Relaxed structures from a DFT study of interstitial Ni at the threading screw (c-type) dislocation in GaN (P63mc)

They can include metastable forms and reference structures, such as a clean host or a free molecule. Learned potentials proposed many of the starting structures, and made any amorphous part.

The defect in the dipole's cell (Ga336N336Ni, charge -2), relaxed in r2SCAN:
673
Lattice="17.5781 -19.2567 2.5678 20.6375 19.2567 -2.5087 0 0 10.3674" pbc="T T T"
N 15.403 13.281 -1.419
N 16.975 10.525 -1.349
N 23.319 10.562 -1.296
N 24.904 13.329 -1.284
N 20.149 10.544 -1.244
N 18.567 13.298 -1.202
N 21.735 13.32 -1.162
N 20.144 16.077 -0.959
N 23.308 16.092 -0.99
Ga 13.75 8.701 -0.925
Ga 26.525 8.722 -0.866
Ga 15.353 11.447 -0.817
Ga 15.343 5.951 -0.66
Ga 24.927 5.978 -0.658
Ga 16.944 8.699 -0.689
Ga 23.332 8.724 -0.656
Ga 24.929 11.475 -0.721
Ga 20.14 8.71 -0.596
Ga 18.543 11.451 -0.626
Ga 21.736 11.467 -0.595
Ga 16.949 14.198 -0.595
Ga 18.543 5.96 -0.508
Ga 21.738 5.969 -0.505
Ga 20.137 14.209 -0.469
Ga 23.328 14.221 -0.506
Ga 16.95 3.214 -0.325
Ga 20.143 3.221 -0.276
Ga 23.332 3.224 -0.338
Ga 18.541 16.957 -0.265
N 4.251 3.242 -0.247
Ga 21.718 16.965 -0.229
Ga 12.194 0.466 0.025
Ga 15.377 0.47 -0.005
Ga 18.557 0.47 0.004
Ga 21.727 0.474 0.007
Ga 24.892 0.474 -0.008
N 7.495 3.232 0.061
N 32.776 3.267 0.062
N 9.263 0.393 0.238
Ga 2.632 2.29 0.235
Ga 23.378 -2.266 0.363
Ga 5.828 2.289 0.357
Ga 34.412 2.277 0.396
Ga 13.821 -2.28 0.489
Ni 30.393 0.381 0.497
N 9.05 5.95 0.501
N 31.216 6.002 0.523
Ga 26.572 -2.247 0.575
N 10.617 8.701 0.688
Ga 24.973 -5.022 0.766
N 8.95 -3.143 0.786
N 10.735 3.217 0.809
N 29.434 3.363 0.774
N 29.654 8.758 0.765
N 7.434 -5.922 0.933
Ga 12.242 -5.021 0.921
Ga 10.634 -2.24 0.947
Ga 9.048 2.388 0.875
Ga 31.15 2.473 0.917
Ga 7.392 5.034 0.874
Ga 32.867 5.057 0.887
N 12.217 5.945 0.969
N 28.012 6.051 0.961
N 13.79 8.695 1.03
Ga 26.566 -7.782 1.067
N 31.436 -3.196 1.095
Ga 8.984 7.782 1.146
N 26.466 8.769 1.088
N 15.394 11.431 1.136
Ga 10.649 -7.77 1.161
Ga 28.158 -4.992 1.156
N 24.894 11.512 1.234
N 5.822 -3.163 1.323
N 15.365 5.921 1.296
N 24.858 6.01 1.294
N 16.962 8.683 1.265
N 23.297 8.743 1.297
N 18.557 11.457 1.326
Ga 29.741 -7.785 1.428
Ga 9.065 -4.983 1.376
N 13.792 3.14 1.439
N 26.388 3.305 1.359
Ga 10.58 5.028 1.39
Ga 29.648 5.128 1.391
N 18.543 5.934 1.446
N 21.713 5.956 1.448
N 20.133 8.707 1.357
N 21.723 11.487 1.358
N 16.988 14.212 1.358
N 23.313 14.258 1.448
Ga 7.479 -7.771 1.516
N 34.567 -3.193 1.489
Ga 12.161 7.79 1.53
N 20.146 14.236 1.485
Ga 31.349 -5.042 1.641
Ga 29.844 -2.201 1.561
N 27.559 0.609 1.578
N 16.958 3.169 1.631
N 23.289 3.198 1.614
Ga 28.095 7.852 1.58
Ga 13.753 10.541 1.63
N 7.168 -0.371 1.668
N 20.129 3.184 1.679
Ga 26.516 10.586 1.735
N 18.568 16.995 1.689
N 21.727 17.005 1.726
Ga 5.88 -5.031 1.794
N 1.06 -0.41 1.849
N 4.18 -0.39 1.809
N 33.077 -0.377 1.804
Ga 26.488 5.123 1.846
Ga 15.344 7.785 1.833
Ga 15.371 13.254 1.815
Ga 7.402 -2.252 1.897
N 36.152 -0.411 1.896
N 24.778 0.411 1.938
Ga 27.996 2.341 1.881
Ga 13.748 5.031 1.867
Ga 24.913 7.839 1.867
Ga 16.951 10.525 1.882
Ga 23.328 10.571 1.936
Ga 24.929 13.326 1.946
N 12.243 0.294 1.981
N 15.396 0.398 1.951
N 18.55 0.421 1.959
N 21.689 0.427 1.961
Ga 18.542 7.79 1.995
Ga 21.734 7.807 2.007
Ga 20.141 10.545 1.986
Ga 18.549 13.282 2.026
Ga 32.952 -2.275 2.1
N 30.058 -0.368 2.107
Ga 12.225 2.223 2.057
Ga 16.945 5.044 2.097
Ga 23.327 5.064 2.089
Ga 21.735 13.305 2.068
Ga 4.257 -2.279 2.192
N 2.629 2.355 2.191
Ga 20.139 5.052 2.164
Ga 23.328 16.06 2.239
N 15.387 -16.027 2.322
N 18.612 -16.02 2.256
N 17.001 -2.336 2.281
N 20.182 -2.331 2.257
N 23.367 -2.34 2.323
Ga 8.807 0.347 2.312
Ga 15.373 2.291 2.319
Ga 24.918 2.309 2.254
N 5.809 2.382 2.306
Ga 20.135 16.042 2.27
N 13.83 -2.357 2.44
Ga 18.552 2.301 2.396
Ga 21.734 2.307 2.39
N 34.458 2.375 2.358
N 17.002 -13.287 2.516
N 20.212 -13.285 2.516
N 18.602 -5.074 2.486
N 21.794 -5.077 2.526
N 26.592 -2.346 2.549
N 18.606 -10.549 2.614
N 17.008 -7.81 2.639
N 20.205 -7.813 2.618
N 15.413 -5.077 2.592
Ga 2.62 0.464 2.591
Ga 5.725 0.476 2.589
N 13.798 -13.267 2.68
N 23.424 -13.291 2.693
N 21.811 -10.55 2.686
N 15.407 -10.543 2.7
N 23.404 -7.811 2.749
N 24.99 -5.068 2.72
Ga 16.985 -0.452 2.702
Ga 20.139 -0.448 2.7
Ga 23.273 -0.444 2.719
Ga 26.441 -0.397 2.675
Ga 34.585 0.459 2.661
Ga 37.7 0.458 2.663
Ga 31.593 0.619 2.676
Ga 17.006 -16.972 2.804
N 13.812 -7.808 2.811
Ga 13.837 -0.455 2.758
N 8.965 2.273 2.831
N 7.422 5.061 2.828
N 32.869 5.146 2.841
N 25.011 -10.558 2.913
N 12.202 -10.522 2.935
N 12.231 -5.084 2.872
N 10.679 -2.416 2.907
N 31.25 2.561 2.855
N 26.593 -7.813 3.022
Ga 18.602 -3.204 2.978
Ga 21.78 -3.201 3.005
Ga 4.206 3.214 2.98
Ga 15.41 -14.226 3.142
Ga 18.604 -14.221 3.067
N 10.611 -7.758 3.117
N 28.183 -5.082 3.11
Ga 15.437 -3.208 3.073
Ga 10.715 -0.531 3.114
N 9.029 7.765 3.104
Ga 21.791 -14.22 3.151
Ga 17.013 -11.472 3.25
Ga 20.199 -11.467 3.245
Ga 17.022 -5.96 3.21
Ga 20.199 -5.956 3.182
Ga 24.972 -3.171 3.153
Ga 18.609 -8.714 3.263
Ga 21.791 -8.71 3.323
Ga 23.38 -5.948 3.301
N 9.012 -4.983 3.337
Ga 7.378 3.182 3.274
Ga 32.923 3.281 3.303
N 29.622 5.106 3.34
Ga 13.829 -11.457 3.411
Ga 23.381 -11.469 3.403
Ga 15.43 -8.715 3.356
N 29.783 -7.801 3.385
Ga 13.851 -5.97 3.396
Ga 12.3 -3.236 3.374
N 10.626 4.972 3.352
Ga 24.969 -8.715 3.53
N 7.433 -7.739 3.473
N 29.882 -2.536 3.495
N 12.203 7.751 3.488
N 28.061 7.83 3.538
Ga 12.239 -8.697 3.591
Ga 26.545 -5.957 3.58
N 31.426 -5.104 3.591
Ga 28.143 -3.232 3.648
N 13.791 10.524 3.586
Ga 10.647 -11.446 3.716
Ga 10.656 -5.927 3.742
Ga 8.979 5.928 3.726
Ga 31.291 5.969 3.75
N 26.486 10.582 3.69
N 5.848 -4.973 3.753
N 27.973 2.319 3.835
N 13.793 4.987 3.825
N 26.455 5.083 3.807
N 15.376 7.762 3.789
N 24.89 7.822 3.822
N 16.971 10.527 3.835
N 15.389 13.286 3.767
Ga 9.063 -8.68 3.925
Ga 28.148 -8.709 3.855
N 7.433 -2.166 3.856
Ga 29.648 3.249 3.911
N 18.554 7.776 3.949
Ga 10.572 8.703 3.915
N 20.147 10.545 3.939
N 23.315 10.57 3.89
N 24.9 13.336 3.901
Ga 29.744 -5.954 4
Ga 9.081 -3.16 3.992
N 33.006 -2.275 4.044
Ga 29.793 -0.641 3.993
N 12.239 2.18 4.002
Ga 10.564 3.142 4.003
N 23.302 5.044 4.045
N 21.726 7.795 3.96
Ga 29.701 8.732 3.994
N 18.565 13.296 3.979
N 21.731 13.323 4.022
N 4.263 -2.229 4.148
N 16.963 5.012 4.051
N 20.136 5.027 4.118
Ga 7.479 -5.922 4.161
N 24.872 2.287 4.22
Ga 12.153 5.935 4.197
Ga 28.103 5.995 4.209
N 20.135 16.078 4.225
N 23.303 16.095 4.195
Ga 31.399 -3.306 4.338
N 15.377 2.249 4.273
N 21.719 2.274 4.347
Ga 13.749 8.701 4.258
Ga 26.517 8.741 4.321
N 18.55 2.265 4.351
Ga 15.348 11.449 4.368
Ga 5.9 -3.172 4.549
N 2.663 0.506 4.543
N 5.858 0.539 4.521
Ga 15.343 5.951 4.524
Ga 24.916 5.997 4.529
Ga 16.942 8.7 4.495
Ga 23.326 8.732 4.53
Ga 24.925 11.482 4.465
N 26.383 -0.486 4.649
N 34.562 0.502 4.611
N 37.708 0.499 4.616
Ga 26.5 3.268 4.58
Ga 20.138 8.712 4.588
Ga 18.542 11.45 4.557
Ga 21.732 11.47 4.59
Ga 16.948 14.191 4.584
Ga 34.535 -3.235 4.706
N 13.769 -0.505 4.714
N 16.963 -0.49 4.657
N 20.136 -0.485 4.655
N 23.284 -0.489 4.673
N 31.39 0.458 4.671
Ga 13.74 3.204 4.662
Ga 18.541 5.961 4.676
Ga 21.734 5.974 4.678
Ga 20.133 14.209 4.716
Ga 23.325 14.224 4.678
N 17.021 -16.908 4.762
Ga 28.017 0.51 4.804
Ga 23.329 3.236 4.837
N 18.585 -3.228 4.933
Ga 7.51 -0.401 4.909
N 4.256 3.243 4.937
Ga 16.95 3.215 4.859
Ga 20.143 3.223 4.907
Ga 18.526 16.949 4.923
N 18.61 -14.169 5.022
N 15.384 -3.229 5.029
N 21.782 -3.231 4.961
Ga 32.957 -0.509 5.025
Ga 4.267 -0.448 5.045
Ga 21.711 16.965 4.956
N 15.414 -14.163 5.098
N 21.803 -14.165 5.104
N 20.2 -5.968 5.136
N 24.987 -3.23 5.115
Ga 1.075 -0.461 5.082
Ga 36.117 -0.475 5.135
N 10.464 -0.401 5.093
Ga 24.873 0.51 5.142
N 17.009 -11.435 5.204
N 20.208 -11.437 5.198
N 18.606 -8.702 5.216
N 16.999 -5.964 5.164
Ga 12.194 0.467 5.21
Ga 15.378 0.471 5.18
Ga 18.557 0.472 5.191
Ga 21.725 0.481 5.197
N 7.497 3.232 5.245
N 32.88 3.257 5.244
N 15.406 -8.693 5.309
N 21.808 -8.708 5.276
N 23.404 -5.972 5.257
N 12.164 -3.201 5.337
N 23.407 -11.452 5.357
N 13.813 -11.413 5.365
N 13.793 -5.956 5.352
N 9.263 0.393 5.423
Ga 2.64 2.29 5.42
Ga 15.429 -16.047 5.54
Ga 18.609 -16.045 5.484
N 12.2 -8.687 5.547
N 25.006 -8.727 5.486
N 26.599 -5.978 5.539
Ga 17.001 -2.282 5.51
Ga 20.185 -2.279 5.485
Ga 23.368 -2.266 5.549
Ga 5.831 2.289 5.541
N 28.204 -3.218 5.608
Ga 34.49 2.264 5.584
Ga 17.017 -13.296 5.745
Ga 20.196 -13.294 5.746
N 10.609 -11.434 5.673
N 10.591 -5.925 5.701
Ga 18.606 -5.033 5.717
Ga 13.822 -2.279 5.673
Ga 26.543 -2.239 5.737
N 9.051 5.948 5.685
N 31.245 5.97 5.708
Ga 18.608 -10.541 5.845
N 28.195 -8.732 5.813
Ga 20.201 -7.787 5.849
Ga 15.423 -5.034 5.823
Ga 21.79 -5.03 5.756
Ga 31.304 2.251 5.813
Ga 13.849 -13.269 5.912
Ga 23.376 -13.301 5.92
Ga 15.43 -10.533 5.932
Ga 21.791 -10.542 5.915
N 9.02 -8.682 5.881
Ga 17.019 -7.785 5.87
Ga 24.97 -5.017 5.948
N 29.617 3.209 5.865
N 10.617 8.697 5.871
Ga 13.833 -7.784 6.042
Ga 23.385 -7.786 5.978
N 29.789 -5.959 5.96
N 8.949 -3.139 5.971
N 10.737 3.215 5.994
N 29.661 8.736 5.95
Ga 24.975 -10.555 6.141
N 7.432 -5.916 6.117
Ga 12.243 -5.018 6.105
Ga 10.634 -2.239 6.131
Ga 9.05 2.388 6.06
Ga 7.393 5.034 6.058
Ga 32.889 5.027 6.086
Ga 12.24 -10.532 6.165
Ga 26.559 -7.789 6.249
N 12.219 5.943 6.153
N 28.08 5.963 6.164
N 13.792 8.691 6.214
Ga 10.651 -7.762 6.346
Ga 28.13 -5.019 6.338
N 31.41 -3.189 6.266
Ga 8.984 7.779 6.329
N 26.489 8.734 6.276
N 15.396 11.425 6.32
N 16.966 8.679 6.449
N 24.904 11.498 6.419
N 5.819 -3.16 6.507
N 26.501 3.171 6.537
N 15.369 5.918 6.481
N 24.904 5.957 6.483
N 20.143 8.698 6.541
N 23.315 8.721 6.483
N 18.565 11.444 6.51
N 21.731 11.477 6.543
N 17.005 14.181 6.536
Ga 29.739 -7.785 6.609
Ga 9.064 -4.979 6.56
Ga 29.699 -2.286 6.585
N 13.796 3.138 6.623
Ga 10.581 5.026 6.574
Ga 29.725 4.991 6.557
N 18.55 5.929 6.631
N 21.73 5.943 6.633
N 23.318 14.253 6.632
Ga 7.478 -7.763 6.701
N 34.559 -3.204 6.658
Ga 12.162 7.788 6.714
N 20.152 14.231 6.669
Ga 31.331 -5.036 6.836
N 28.205 0.341 6.792
N 16.966 3.165 6.816
N 23.332 3.178 6.798
Ga 28.119 7.796 6.762
Ga 13.756 10.535 6.815
N 7.167 -0.369 6.854
N 20.148 3.177 6.863
Ga 26.526 10.564 6.918
N 18.57 16.989 6.877
N 21.73 17.004 6.909
Ga 5.879 -5.027 6.979
N 1.043 -0.409 7.036
N 4.174 -0.388 6.994
N 32.979 -0.44 6.961
Ga 28.155 2.277 7.03
Ga 26.536 5.041 7.027
Ga 15.346 7.782 7.018
Ga 15.375 13.25 6.996
Ga 7.401 -2.25 7.081
N 36.103 -0.419 7.09
N 29.482 -0.349 7.115
N 15.405 0.397 7.135
N 18.575 0.419 7.145
N 24.955 0.405 7.102
Ga 13.75 5.029 7.051
Ga 24.934 7.805 7.051
Ga 16.954 10.521 7.065
Ga 23.338 10.556 7.119
Ga 24.934 13.317 7.129
N 12.247 0.293 7.165
N 21.757 0.423 7.151
Ga 12.228 2.222 7.242
Ga 18.547 7.786 7.18
Ga 21.743 7.796 7.192
Ga 20.148 10.536 7.171
Ga 18.56 13.266 7.212
Ga 32.936 -2.33 7.285
Ga 16.95 5.041 7.281
Ga 20.148 5.047 7.349
Ga 23.344 5.049 7.277
Ga 21.741 13.299 7.252
N 18.626 -16.017 7.439
Ga 4.254 -2.277 7.377
N 20.195 -2.329 7.44
N 2.626 2.354 7.375
Ga 23.33 16.057 7.422
N 15.426 -16.016 7.498
N 17.007 -2.336 7.464
N 23.395 -2.333 7.507
Ga 8.807 0.348 7.498
Ga 15.379 2.29 7.504
Ga 24.955 2.299 7.467
N 34.46 2.338 7.542
N 5.808 2.382 7.49
Ga 20.141 16.04 7.454
N 13.833 -2.358 7.624
Ga 31.372 0.427 7.64
Ga 18.564 2.3 7.582
Ga 21.757 2.305 7.578
N 17.011 -13.282 7.7
N 20.216 -13.283 7.7
N 18.605 -5.071 7.67
N 21.799 -5.069 7.71
N 26.626 -2.392 7.706
N 18.609 -10.546 7.798
N 17.009 -7.809 7.823
N 20.207 -7.809 7.802
N 15.414 -5.077 7.776
Ga 34.499 0.432 7.841
Ga 2.609 0.464 7.775
Ga 5.721 0.477 7.774
Ga 37.669 0.453 7.844
N 31.266 2.322 7.823
N 13.809 -13.272 7.868
N 23.425 -13.292 7.877
N 15.409 -10.543 7.886
N 21.812 -10.549 7.869
N 23.404 -7.811 7.933
N 24.992 -5.069 7.903
Ga 13.842 -0.456 7.942
Ga 17 -0.452 7.886
Ga 26.565 -0.46 7.874
Ga 20.176 -0.446 7.883
Ga 23.37 -0.437 7.901
Ga 17.029 -16.971 7.989
N 13.812 -7.81 7.995
N 8.964 2.274 8.016
N 7.422 5.061 8.011
N 32.848 5.06 8.037
N 25.01 -10.562 8.096
N 12.204 -10.53 8.121
N 12.232 -5.086 8.057
N 10.68 -2.418 8.091
N 26.588 -7.827 8.205
Ga 18.611 -3.2 8.162
Ga 21.797 -3.191 8.19
Ga 4.203 3.214 8.164
Ga 15.424 -14.225 8.329
Ga 18.61 -14.219 8.252
Ga 21.794 -14.22 8.335
N 10.611 -7.765 8.302
N 28.171 -5.13 8.296
Ga 15.44 -3.208 8.257
Ga 10.717 -0.532 8.297
N 9.03 7.766 8.287
Ga 17.016 -11.469 8.435
Ga 20.2 -11.465 8.43
Ga 18.611 -8.712 8.447
Ga 17.024 -5.958 8.395
Ga 20.203 -5.952 8.365
Ga 24.993 -3.172 8.35
Ga 15.43 -8.716 8.541
Ga 21.792 -8.709 8.506
Ga 23.381 -5.946 8.484
N 9.013 -4.987 8.521
N 29.867 -2.646 8.508
Ga 7.377 3.182 8.458
Ga 32.838 3.156 8.45
N 10.625 4.972 8.536
N 29.645 4.972 8.522
Ga 13.832 -11.463 8.597
Ga 23.38 -11.47 8.587
N 29.785 -7.814 8.566
Ga 13.852 -5.972 8.58
Ga 12.302 -3.237 8.558
Ga 24.965 -8.721 8.715
N 7.437 -7.75 8.658
N 12.203 7.751 8.672
N 28.074 7.79 8.716
Ga 12.238 -8.704 8.776
Ga 26.533 -5.978 8.773
N 31.422 -5.111 8.784
Ga 28.143 -3.298 8.848
N 13.793 10.523 8.772
Ga 10.652 -11.473 8.9
Ga 10.656 -5.932 8.926
N 5.85 -4.977 8.936
Ga 8.978 5.929 8.91
Ga 31.276 5.922 8.93
N 26.492 10.566 8.872
Ga 28.148 -8.715 9.038
N 7.434 -2.168 9.04
Ga 29.576 -0.855 9.036
N 27.957 2.209 8.983
N 13.793 4.987 9.008
N 26.463 5.034 8.977
N 15.376 7.761 8.973
N 24.898 7.804 9.003
Ga 9.065 -8.696 9.108
N 18.555 7.775 9.132
N 21.729 7.79 9.144
Ga 10.572 8.703 9.099
Ga 29.748 -5.973 9.187
Ga 9.082 -3.163 9.175
N 33.048 -2.364 9.221
N 12.238 2.18 9.186
Ga 10.563 3.142 9.186
Ga 29.635 3.107 9.192
N 16.963 5.012 9.235
N 23.306 5.031 9.229
Ga 29.702 8.714 9.176
Ga 7.481 -5.93 9.345
N 4.264 -2.23 9.332
N 20.137 5.025 9.301
N 31.353 -0.101 9.413
N 24.871 2.257 9.416
Ga 12.153 5.936 9.38
Ga 28.114 5.945 9.377
Ga 31.382 -3.292 9.515
N 15.376 2.249 9.457
N 18.549 2.265 9.535
N 21.717 2.271 9.53
Ga 5.901 -3.175 9.732
N 2.658 0.506 9.726
N 5.856 0.539 9.705
N 26.336 -0.586 9.783
N 16.962 -0.491 9.839
N 20.134 -0.488 9.833
N 23.284 -0.493 9.843
N 34.519 0.495 9.79
N 37.694 0.498 9.796
Ga 13.74 3.203 9.846
Ga 26.513 3.227 9.784
N 17.016 -16.913 9.946
Ga 34.559 -3.277 9.899
N 13.768 -0.507 9.897
N 18.586 -3.23 10.117
N 21.787 -3.232 10.145
Ga 7.508 -0.402 10.091
N 18.606 -14.173 10.206
N 15.384 -3.232 10.213
Ga 32.96 -0.569 10.193
Ga 4.264 -0.448 10.227
Ga 27.965 0.437 10.164
N 15.408 -14.181 10.284
N 21.802 -14.166 10.289
N 16.998 -5.968 10.348
N 20.201 -5.969 10.319
N 25 -3.243 10.311
Ga 1.066 -0.459 10.263
Ga 36.099 -0.469 10.31
N 10.463 -0.403 10.276
N 17.004 -11.442 10.388
N 20.206 -11.439 10.382
N 18.604 -8.705 10.4
N 23.405 -5.976 10.44
N 23.407 -11.451 10.541
N 15.401 -8.704 10.494
N 21.807 -8.709 10.46
N 13.792 -5.962 10.536
N 12.164 -3.204 10.521
N 13.803 -11.443 10.551
Ga 15.411 -16.067 10.731
Ga 18.602 -16.05 10.668
N 12.197 -8.701 10.732
N 25.009 -8.724 10.672
N 26.613 -5.968 10.731
Ga 17.001 -2.283 10.693
Ga 20.187 -2.28 10.668
N 28.274 -3.174 10.824
Ga 17.008 -13.304 10.929
Ga 20.192 -13.296 10.929
N 10.606 -11.471 10.857
N 10.591 -5.931 10.885
Ga 18.605 -5.035 10.9
Ga 21.792 -5.031 10.939
Ga 18.604 -10.545 11.029
N 28.197 -8.731 10.997
Ga 20.2 -7.788 11.032
Ga 15.422 -5.037 11.006
Ga 13.824 -13.311 11.092
Ga 23.375 -13.301 11.104
Ga 15.42 -10.549 11.115
Ga 21.79 -10.544 11.099
N 9.022 -8.697 11.064
Ga 17.015 -7.791 11.054
N 29.799 -5.962 11.145
Ga 13.83 -7.792 11.225
Ga 23.385 -7.788 11.162
Ga 12.233 -10.551 11.347
Ga 24.976 -10.553 11.325
